Relaxed structures: Fm-3m NaF(100) on Ia-3 Sc2O3(100)

9 cells of NaF(100) on 1 of Sc2O3(100), with [01-1] along [001]; the film is strained by +2.1% and +2.1% in the plane and −0.5% along its normal. The learned potential PET-MAD placed the film on the substrate, for up to three pairs of terminations. DFT then relaxed up to 6 Å on each side of the interface, with the rest of the substrate held and the rest of the film rigid, and the same atoms of each slab alone.

The interface (72 F, 72 Na, 96 O and 64 Sc atoms), relaxed in r2SCAN+rVV10:
304
Lattice="9.8413 0 0 0 9.8413 0 0 0 51.84" pbc="T T F"
O 8.388 6.138 6.74
Sc 4.569 7.184 7.931
Sc 9.37 7.322 7.904
Sc 7.641 4.934 8.118
Sc 2.415 0.118 8.259
O 1.343 8.156 8.453
O 3.66 1.528 8.746
O 6.145 6.564 8.723
O 8.879 3.501 8.809
O 3.496 5.941 8.841
O 6.584 0.968 8.938
O 8.446 8.693 8.902
O 3.908 8.7 8.956
O 6.215 3.91 9.2
O 1.175 1.056 9.357
O 8.749 6.106 9.398
Sc 7.415 2.397 9.912
Sc 5.095 0.454 9.951
Sc 5.031 5.153 10.144
Sc 2.434 7.289 10.133
Sc 2.573 2.319 10.241
Sc 7.355 7.495 10.205
Sc 9.763 9.535 10.192
Sc 9.694 4.529 10.302
O 8.801 1.177 11.117
O 3.891 3.724 11.085
O 1.097 6.072 11.055
O 5.934 8.697 11.084
O 1.197 3.401 11.413
O 6.449 6.015 11.436
O 1.532 8.728 11.363
O 3.427 1.044 11.452
O 6.106 1.559 11.513
O 8.313 3.835 11.498
O 3.746 6.428 11.507
O 8.649 8.365 11.597
Sc 7.33 0.061 12.248
Sc 2.495 4.914 12.234
Sc 4.619 2.433 12.598
Sc 9.478 2.442 12.6
Sc 0.35 7.385 12.598
Sc 5.262 7.389 12.579
Sc 2.473 9.826 12.934
Sc 7.369 4.925 12.957
O 1.17 1.522 13.651
O 6.091 3.399 13.651
O 8.671 6.442 13.651
O 3.75 8.32 13.651
O 8.32 1.066 13.755
O 3.399 3.855 13.755
O 1.522 5.987 13.755
O 6.442 8.775 13.755
O 3.855 1.17 14.106
O 8.775 3.75 14.106
O 5.987 6.091 14.106
O 1.066 8.671 14.106
Sc 0 0.351 15.045
Sc 2.46 2.46 15.045
Sc 7.381 2.46 15.045
Sc 4.921 4.57 15.045
Sc 0 5.272 15.045
Sc 2.46 7.381 15.045
Sc 7.381 7.381 15.045
Sc 4.921 9.49 15.045
O 5.987 1.17 15.984
O 1.066 3.75 15.984
O 3.855 6.091 15.984
O 8.775 8.671 15.984
O 1.522 1.066 16.335
O 6.442 3.855 16.335
O 8.32 5.987 16.335
O 3.399 8.775 16.335
O 8.671 1.522 16.439
O 3.75 3.399 16.439
O 1.17 6.442 16.439
O 6.091 8.32 16.439
Sc 7.381 0 17.154
Sc 2.46 4.921 17.154
Sc 0.351 2.46 17.506
Sc 5.272 2.46 17.506
Sc 4.57 7.381 17.506
Sc 9.49 7.381 17.506
Sc 2.46 0 17.857
Sc 7.381 4.921 17.857
O 3.75 1.522 18.572
O 8.671 3.399 18.572
O 6.091 6.442 18.572
O 1.17 8.32 18.572
O 6.442 1.066 18.676
O 1.522 3.855 18.676
O 3.399 5.987 18.676
O 8.32 8.775 18.676
O 1.066 1.17 19.027
O 5.987 3.75 19.027
O 8.775 6.091 19.027
O 3.855 8.671 19.027
Sc 4.921 0.351 19.966
Sc 2.46 2.46 19.966
Sc 7.381 2.46 19.966
Sc 0 4.57 19.966
Sc 4.921 5.272 19.966
Sc 2.46 7.381 19.966
Sc 7.381 7.381 19.966
Sc 0 9.49 19.966
O 8.775 1.17 20.905
O 3.855 3.75 20.905
O 1.066 6.091 20.905
O 5.987 8.671 20.905
O 3.399 1.066 21.256
O 8.32 3.855 21.256
O 6.442 5.987 21.256
O 1.522 8.775 21.256
O 6.091 1.522 21.36
O 1.17 3.399 21.36
O 3.75 6.442 21.36
O 8.671 8.32 21.36
Sc 2.478 4.909 22.048
Sc 7.374 0.025 22.066
Sc 4.571 2.45 22.434
Sc 9.48 2.463 22.423
Sc 0.365 7.41 22.419
Sc 5.243 7.385 22.415
Sc 7.364 4.92 22.791
Sc 2.479 9.808 22.779
O 1.175 1.498 23.432
O 6.09 3.407 23.494
O 1.551 6.003 23.532
O 3.742 8.291 23.499
O 8.298 1.102 23.601
O 3.388 3.827 23.565
O 8.679 6.436 23.594
O 6.41 8.807 23.568
O 5.99 6.111 23.932
O 1.056 8.679 23.922
O 3.877 1.14 23.957
O 8.759 3.77 23.957
Sc 0.156 5.305 24.728
Sc 2.461 2.399 24.812
Sc 7.323 7.541 24.771
Sc 9.834 0.347 24.858
Sc 7.389 2.511 24.916
Sc 4.905 4.603 24.889
Sc 2.457 7.414 24.998
Sc 4.838 9.404 24.992
O 1.053 3.752 25.689
O 8.709 8.724 25.691
O 3.705 5.947 25.775
O 6.006 1.092 25.937
O 1.377 1.168 26.123
O 3.382 8.754 26.133
O 3.757 3.313 26.207
O 6.415 3.869 26.211
O 1.016 6.368 26.226
O 6.205 8.217 26.283
O 8.576 1.599 26.373
Sc 2.346 4.879 26.868
Sc 7.465 9.705 26.881
Sc 5.236 2.468 27.15
Sc 0.428 2.546 27.196
Na 4.511 7.253 27.459
Na 2.547 0.241 27.601
Na 0.615 7.763 28.111
O 1.813 3.482 28.253
Na 7.353 4.798 28.319
F 4.036 1.497 28.422
F 8.78 9.444 28.548
F 2.669 6.032 28.63
F 6.284 9.753 28.742
F 8.964 3.213 28.792
F 5.989 3.134 28.99
F 5.723 6.202 29.064
F 8.906 6.341 29.078
Na 4.182 4.539 29.241
Na 7.295 7.77 29.197
Na 7.668 1.564 29.289
F 2.226 8.897 29.304
Na 0.595 4.883 29.351
Na 4.264 9.587 29.633
Na 2.453 2.865 31.299
Na 2.533 6.432 31.268
F 4.186 1.22 31.42
F 7.485 1.354 31.432
Na 5.785 2.973 31.38
F 0.886 4.646 31.45
F 4.089 4.579 31.384
F 7.422 4.6 31.448
Na 5.774 6.244 31.359
Na 8.996 6.277 31.437
F 7.411 7.947 31.411
F 4.26 8.04 31.393
Na 2.289 9.486 31.44
Na 9.151 9.496 31.359
F 0.791 1.356 31.474
Na 9.096 3.032 31.459
F 0.773 7.816 31.555
Na 5.928 9.585 31.631
Na 0.851 1.343 33.719
Na 4.121 1.33 33.701
Na 7.458 1.363 33.734
F 2.504 2.964 33.673
F 5.776 2.963 33.678
F 9.068 2.997 33.723
Na 0.891 4.639 33.695
Na 4.121 4.613 33.673
Na 7.409 4.616 33.707
F 9.038 6.242 33.727
F 2.533 6.278 33.674
F 5.774 6.263 33.672
Na 0.848 7.872 33.744
Na 4.144 7.912 33.694
Na 7.438 7.883 33.723
F 2.486 9.532 33.711
F 9.048 9.538 33.699
F 5.814 9.552 33.776
F 0.862 1.338 35.985
F 4.143 1.338 35.985
F 7.423 1.338 35.985
Na 2.502 2.978 35.985
Na 5.783 2.978 35.985
Na 9.063 2.978 35.985
F 0.862 4.619 35.985
F 4.143 4.619 35.985
F 7.423 4.619 35.985
Na 2.502 6.259 35.985
Na 5.783 6.259 35.985
Na 9.063 6.259 35.985
F 0.862 7.899 35.985
F 4.143 7.899 35.985
F 7.423 7.899 35.985
Na 2.502 9.539 35.985
Na 5.783 9.539 35.985
Na 9.063 9.539 35.985
Na 0.862 1.338 38.247
Na 4.143 1.338 38.247
Na 7.423 1.338 38.247
F 2.502 2.978 38.247
F 5.783 2.978 38.247
F 9.063 2.978 38.247
Na 0.862 4.619 38.247
Na 4.143 4.619 38.247
Na 7.423 4.619 38.247
F 2.502 6.259 38.247
F 5.783 6.259 38.247
F 9.063 6.259 38.247
Na 0.862 7.899 38.247
Na 4.143 7.899 38.247
Na 7.423 7.899 38.247
F 2.502 9.539 38.247
F 5.783 9.539 38.247
F 9.063 9.539 38.247
F 0.862 1.338 40.508
F 4.143 1.338 40.508
F 7.423 1.338 40.508
Na 2.502 2.978 40.508
Na 5.783 2.978 40.508
Na 9.063 2.978 40.508
F 0.862 4.619 40.508
F 4.143 4.619 40.508
F 7.423 4.619 40.508
Na 2.502 6.259 40.508
Na 5.783 6.259 40.508
Na 9.063 6.259 40.508
F 0.862 7.899 40.508
F 4.143 7.899 40.508
F 7.423 7.899 40.508
Na 2.502 9.539 40.508
Na 5.783 9.539 40.508
Na 9.063 9.539 40.508
Na 0.869 1.341 42.787
Na 4.149 1.341 42.787
Na 7.429 1.341 42.787
F 2.509 2.982 42.783
F 5.79 2.982 42.783
F 9.07 2.982 42.783
Na 0.869 4.622 42.787
Na 4.149 4.622 42.787
Na 7.429 4.622 42.787
F 2.509 6.262 42.783
F 5.79 6.262 42.783
F 9.07 6.262 42.783
Na 0.869 7.902 42.787
Na 4.149 7.902 42.787
Na 7.429 7.902 42.787
F 2.509 9.543 42.783
F 5.79 9.543 42.783
F 9.07 9.543 42.783
Na 2.503 2.976 45.047
Na 5.783 2.976 45.047
Na 9.064 2.976 45.047
Na 2.503 6.256 45.047
Na 5.783 6.256 45.047
Na 9.064 6.256 45.047
Na 2.503 9.537 45.047
Na 5.783 9.537 45.047
Na 9.064 9.537 45.047
F 0.864 1.336 45.08
F 4.145 1.336 45.08
F 7.425 1.336 45.08
F 0.864 4.617 45.08
F 4.145 4.617 45.08
F 7.425 4.617 45.08
F 0.864 7.897 45.08
F 4.145 7.897 45.08
F 7.425 7.897 45.08

The strained slab of Fm-3m NaF(100) alone (72 F and 72 Na atoms), relaxed in r2SCAN+rVV10:
144
Lattice="9.8413 0 0 0 9.8413 0 0 0 30.24" pbc="T T F"
F 9.069 2.968 7.149
F 2.507 6.248 7.15
F 2.507 9.529 7.149
F 5.786 9.527 7.148
F 9.066 9.529 7.149
Na 0.866 1.326 7.182
Na 4.153 1.328 7.185
Na 7.428 1.328 7.18
F 2.509 2.966 7.151
F 5.79 2.967 7.151
Na 0.868 4.606 7.184
Na 4.148 4.605 7.184
Na 7.428 4.609 7.183
F 5.787 6.247 7.15
F 9.069 6.248 7.151
Na 0.865 7.888 7.182
Na 4.143 7.888 7.18
Na 7.425 7.889 7.182
F 0.865 1.33 9.449
F 4.147 1.329 9.45
F 7.425 1.329 9.448
Na 2.505 2.968 9.444
Na 5.786 2.969 9.445
Na 9.065 2.968 9.444
F 0.867 4.609 9.45
F 4.146 4.61 9.449
F 7.427 4.61 9.449
Na 2.505 6.249 9.444
Na 9.065 6.249 9.445
Na 5.785 6.251 9.443
F 0.865 7.891 9.449
F 4.145 7.89 9.447
F 7.426 7.891 9.448
Na 2.502 9.529 9.444
Na 5.781 9.529 9.441
Na 9.065 9.53 9.445
Na 0.864 1.33 11.724
Na 4.145 1.329 11.723
Na 7.425 1.329 11.723
F 2.507 2.971 11.723
F 5.787 2.971 11.723
F 9.066 2.972 11.723
Na 0.864 4.611 11.723
Na 4.145 4.611 11.724
Na 7.425 4.611 11.724
F 2.507 6.253 11.723
F 5.787 6.252 11.722
F 9.067 6.252 11.723
Na 0.864 7.891 11.724
Na 4.145 7.892 11.723
Na 7.425 7.891 11.723
F 2.506 9.532 11.722
F 5.786 9.532 11.723
F 9.068 9.533 11.723
F 0.866 1.332 13.997
F 4.146 1.332 13.997
F 7.427 1.332 13.997
Na 2.506 2.973 13.997
Na 5.786 2.973 13.997
Na 9.067 2.973 13.997
F 0.866 4.613 13.997
F 4.146 4.613 13.997
F 7.427 4.613 13.997
Na 2.506 6.253 13.997
Na 5.786 6.253 13.997
Na 9.067 6.253 13.997
F 0.866 7.893 13.997
F 4.146 7.893 13.997
F 7.427 7.893 13.997
Na 2.506 9.533 13.997
Na 5.786 9.533 13.997
Na 9.067 9.533 13.997
Na 0.866 1.332 16.259
Na 4.146 1.332 16.259
Na 7.427 1.332 16.259
F 2.506 2.973 16.259
F 5.786 2.973 16.259
F 9.067 2.973 16.259
Na 0.866 4.613 16.259
Na 4.146 4.613 16.259
Na 7.427 4.613 16.259
F 2.506 6.253 16.259
F 5.786 6.253 16.259
F 9.067 6.253 16.259
Na 0.866 7.893 16.259
Na 4.146 7.893 16.259
Na 7.427 7.893 16.259
F 2.506 9.533 16.259
F 5.786 9.533 16.259
F 9.067 9.533 16.259
F 0.866 1.332 18.521
F 4.146 1.332 18.521
F 7.427 1.332 18.521
Na 2.506 2.973 18.521
Na 5.786 2.973 18.521
Na 9.067 2.973 18.521
F 0.866 4.613 18.521
F 4.146 4.613 18.521
F 7.427 4.613 18.521
Na 2.506 6.253 18.521
Na 5.786 6.253 18.521
Na 9.067 6.253 18.521
F 0.866 7.893 18.521
F 4.146 7.893 18.521
F 7.427 7.893 18.521
Na 2.506 9.533 18.521
Na 5.786 9.533 18.521
Na 9.067 9.533 18.521
Na 0.872 1.335 20.799
Na 4.152 1.335 20.799
Na 7.433 1.335 20.799
F 2.513 2.976 20.795
F 5.793 2.976 20.795
F 9.074 2.976 20.795
Na 0.872 4.616 20.799
Na 4.152 4.616 20.799
Na 7.433 4.616 20.799
F 2.513 6.256 20.795
F 5.793 6.256 20.795
F 9.074 6.256 20.795
Na 0.872 7.896 20.799
Na 4.152 7.896 20.799
Na 7.433 7.896 20.799
F 2.513 9.537 20.795
F 5.793 9.537 20.795
F 9.074 9.537 20.795
F 0.868 1.331 23.092
F 4.148 1.331 23.092
F 7.429 1.331 23.092
Na 2.506 2.97 23.06
Na 5.787 2.97 23.06
Na 9.067 2.97 23.06
F 0.868 4.611 23.092
F 4.148 4.611 23.092
F 7.429 4.611 23.092
Na 2.506 6.25 23.06
Na 5.787 6.25 23.06
Na 9.067 6.25 23.06
F 0.868 7.891 23.092
F 4.148 7.891 23.092
F 7.429 7.891 23.092
Na 2.506 9.531 23.06
Na 5.787 9.531 23.06
Na 9.067 9.531 23.06

The interface (72 F, 72 Na, 96 O and 64 Sc atoms), relaxed in r2SCAN+rVV10:
304
Lattice="9.8413 0 0 0 9.8413 0 0 0 53.76" pbc="T T F"
O 6.272 3.726 7.245
O 8.486 6.121 7.244
Sc 5.436 2.523 8.403
Sc 7.379 4.925 8.361
Sc 9.33 7.316 8.408
Sc 2.461 0.001 8.813
O 3.631 1.706 9.092
O 1.294 8.139 9.09
O 6.395 1.089 9.393
O 8.736 3.509 9.399
O 6.023 6.335 9.398
O 8.369 8.752 9.394
O 1.22 0.989 9.899
O 6.046 3.674 9.916
O 8.712 6.167 9.915
O 3.703 8.853 9.9
Sc 7.507 2.391 10.566
Sc 7.256 7.45 10.568
Sc 5.036 0.363 10.671
Sc 9.727 9.479 10.673
Sc 2.496 2.328 10.765
Sc 9.573 4.614 10.786
Sc 5.191 5.227 10.787
Sc 2.428 7.515 10.767
O 8.817 1.152 11.65
O 3.816 3.744 11.592
O 1.106 6.099 11.591
O 5.946 8.691 11.651
O 1.144 3.413 11.901
O 3.778 6.429 11.902
O 3.425 1.072 11.972
O 1.496 8.77 11.973
O 6.117 1.499 12.101
O 8.262 3.804 12.053
O 6.502 6.04 12.053
O 8.647 8.345 12.1
Sc 2.46 4.919 12.719
Sc 7.38 0 12.804
Sc 9.483 2.446 13.135
Sc 4.604 2.463 13.129
Sc 0.318 7.379 13.13
Sc 5.28 7.397 13.134
Sc 2.46 0 13.504
Sc 7.38 4.921 13.536
O 1.17 1.522 14.194
O 6.091 3.399 14.194
O 8.671 6.442 14.194
O 3.75 8.32 14.194
O 8.32 1.066 14.299
O 3.399 3.855 14.299
O 1.522 5.987 14.299
O 6.442 8.775 14.299
O 3.855 1.17 14.65
O 8.775 3.75 14.65
O 5.987 6.091 14.65
O 1.066 8.671 14.65
Sc 0 0.351 15.589
Sc 2.46 2.46 15.589
Sc 7.381 2.46 15.589
Sc 4.921 4.57 15.589
Sc 0 5.272 15.589
Sc 2.46 7.381 15.589
Sc 7.381 7.381 15.589
Sc 4.921 9.49 15.589
O 5.987 1.17 16.528
O 1.066 3.75 16.528
O 3.855 6.091 16.528
O 8.775 8.671 16.528
O 1.522 1.066 16.879
O 6.442 3.855 16.879
O 8.32 5.987 16.879
O 3.399 8.775 16.879
O 8.671 1.522 16.983
O 3.75 3.399 16.983
O 1.17 6.442 16.983
O 6.091 8.32 16.983
Sc 7.381 0 17.698
Sc 2.46 4.921 17.698
Sc 0.351 2.46 18.049
Sc 5.272 2.46 18.049
Sc 4.57 7.381 18.049
Sc 9.49 7.381 18.049
Sc 2.46 0 18.4
Sc 7.381 4.921 18.4
O 3.75 1.522 19.115
O 8.671 3.399 19.115
O 6.091 6.442 19.115
O 1.17 8.32 19.115
O 6.442 1.066 19.219
O 1.522 3.855 19.219
O 3.399 5.987 19.219
O 8.32 8.775 19.219
O 1.066 1.17 19.571
O 5.987 3.75 19.571
O 8.775 6.091 19.571
O 3.855 8.671 19.571
Sc 4.921 0.351 20.509
Sc 2.46 2.46 20.509
Sc 7.381 2.46 20.509
Sc 0 4.57 20.509
Sc 4.921 5.272 20.509
Sc 2.46 7.381 20.509
Sc 7.381 7.381 20.509
Sc 0 9.49 20.509
O 8.775 1.17 21.448
O 3.855 3.75 21.448
O 1.066 6.091 21.448
O 5.987 8.671 21.448
O 3.399 1.066 21.799
O 8.32 3.855 21.799
O 6.442 5.987 21.799
O 1.522 8.775 21.799
O 6.091 1.522 21.904
O 1.17 3.399 21.904
O 3.75 6.442 21.904
O 8.671 8.32 21.904
Sc 7.381 -0.001 22.59
Sc 2.463 4.919 22.56
Sc 4.57 2.442 22.976
Sc 9.518 2.453 22.982
Sc 0.354 7.4 22.967
Sc 5.238 7.381 22.974
Sc 2.465 0 23.311
Sc 7.37 4.903 23.379
O 1.193 1.502 24.011
O 3.728 8.331 24.024
O 8.341 1.043 24.127
O 3.357 3.825 24.052
O 1.578 6.025 24.052
O 6.418 8.787 24.114
O 6.062 3.398 24.215
O 8.688 6.41 24.158
O 1.026 8.693 24.449
O 3.911 1.147 24.453
O 8.72 3.72 24.509
O 6.019 6.096 24.492
Sc 4.676 4.631 25.312
Sc 0.222 5.206 25.27
Sc 7.342 7.529 25.324
Sc 7.405 2.262 25.372
Sc 0.092 0.361 25.471
Sc 2.572 2.389 25.507
Sc 2.351 7.457 25.499
Sc 4.854 9.482 25.473
O 1.135 3.679 26.15
O 3.792 6.184 26.2
O 8.646 8.785 26.245
O 6.144 0.985 26.309
O 1.528 1.095 26.704
O 3.819 3.517 26.713
O 1.002 6.379 26.674
O 3.392 8.792 26.722
O 8.653 1.639 26.927
O 6.12 8.122 26.883
Sc 7.417 9.75 27.41
Sc 2.403 4.941 27.46
Sc 0.537 2.425 27.797
Sc 4.318 7.48 27.815
O 3.106 6.292 28.741
O 1.223 3.987 28.764
Na 0.802 6.811 29.13
F 7.567 9.251 29.384
F 0.85 1.486 29.59
F 4.711 8.515 29.706
Na 2.794 0.421 29.834
Na 2.909 4.11 30.433
Na 6.018 0.632 30.479
F 4.363 2.086 30.519
Na 9.544 4.065 30.542
F 7.737 5.328 30.515
Na 6.282 6.928 30.544
F 1.351 8.63 30.479
Na 9.314 0.222 30.551
F 7.757 2.081 30.564
Na 6.163 3.721 30.581
F 4.726 5.4 30.825
Na 3.001 6.998 30.797
F 1.266 5.622 30.947
F 6.172 0.392 32.741
F 2.88 0.428 32.829
F 9.429 0.422 32.795
Na 4.458 2.111 32.787
Na 7.821 2.115 32.808
F 9.489 3.691 32.843
Na 7.863 5.402 32.788
F 6.195 7.136 32.812
Na 1.236 8.582 32.762
Na 1.268 2.061 32.878
F 2.846 3.727 32.862
F 6.179 3.696 32.893
Na 4.557 5.347 32.96
Na 1.21 5.438 33.014
F 2.988 7.072 32.992
F 9.387 7.076 33.035
Na 7.838 8.648 33.021
Na 4.518 8.703 32.971
Na 2.878 0.448 35.141
Na 9.466 0.449 35.148
F 1.245 2.084 35.147
F 4.524 2.083 35.125
F 7.819 2.073 35.131
Na 6.183 3.72 35.148
Na 9.441 3.729 35.143
F 7.802 5.369 35.143
Na 6.167 0.482 35.151
Na 2.889 3.726 35.154
F 1.254 5.369 35.217
F 4.544 5.374 35.187
Na 2.892 7.031 35.202
Na 6.181 7.01 35.158
Na 9.449 7.022 35.212
F 1.251 8.665 35.155
F 4.555 8.676 35.186
F 7.789 8.686 35.208
F 2.892 0.455 37.441
F 6.172 0.455 37.441
F 9.453 0.455 37.441
Na 1.252 2.095 37.441
Na 4.532 2.095 37.441
Na 7.812 2.095 37.441
F 2.892 3.735 37.441
F 6.172 3.735 37.441
F 9.453 3.735 37.441
Na 1.252 5.375 37.441
Na 4.532 5.375 37.441
Na 7.812 5.375 37.441
F 2.892 7.016 37.441
F 6.172 7.016 37.441
F 9.453 7.016 37.441
Na 1.252 8.656 37.441
Na 4.532 8.656 37.441
Na 7.812 8.656 37.441
Na 2.892 0.455 39.703
Na 6.172 0.455 39.703
Na 9.453 0.455 39.703
F 1.252 2.095 39.703
F 4.532 2.095 39.703
F 7.812 2.095 39.703
Na 2.892 3.735 39.703
Na 6.172 3.735 39.703
Na 9.453 3.735 39.703
F 1.252 5.375 39.703
F 4.532 5.375 39.703
F 7.812 5.375 39.703
Na 2.892 7.016 39.703
Na 6.172 7.016 39.703
Na 9.453 7.016 39.703
F 1.252 8.656 39.703
F 4.532 8.656 39.703
F 7.812 8.656 39.703
F 2.892 0.455 41.964
F 6.172 0.455 41.964
F 9.453 0.455 41.964
Na 1.252 2.095 41.964
Na 4.532 2.095 41.964
Na 7.812 2.095 41.964
F 2.892 3.735 41.964
F 6.172 3.735 41.964
F 9.453 3.735 41.964
Na 1.252 5.375 41.964
Na 4.532 5.375 41.964
Na 7.812 5.375 41.964
F 2.892 7.016 41.964
F 6.172 7.016 41.964
F 9.453 7.016 41.964
Na 1.252 8.656 41.964
Na 4.532 8.656 41.964
Na 7.812 8.656 41.964
Na 2.898 0.458 44.243
Na 6.178 0.458 44.243
Na 9.459 0.458 44.243
F 1.258 2.098 44.239
F 4.539 2.098 44.239
F 7.819 2.098 44.239
Na 2.898 3.738 44.243
Na 6.178 3.738 44.243
Na 9.459 3.738 44.243
F 1.258 5.379 44.239
F 4.539 5.379 44.239
F 7.819 5.379 44.239
Na 2.898 7.019 44.243
Na 6.178 7.019 44.243
Na 9.459 7.019 44.243
F 1.258 8.659 44.239
F 4.539 8.659 44.239
F 7.819 8.659 44.239
F 2.894 0.453 46.536
F 6.174 0.453 46.536
F 9.455 0.453 46.536
Na 1.252 2.092 46.503
Na 4.532 2.092 46.503
Na 7.813 2.092 46.503
F 2.894 3.733 46.536
F 6.174 3.733 46.536
F 9.455 3.733 46.536
Na 1.252 5.373 46.503
Na 4.532 5.373 46.503
Na 7.813 5.373 46.503
F 2.894 7.014 46.536
F 6.174 7.014 46.536
F 9.455 7.014 46.536
Na 1.252 8.653 46.503
Na 4.532 8.653 46.503
Na 7.813 8.653 46.503
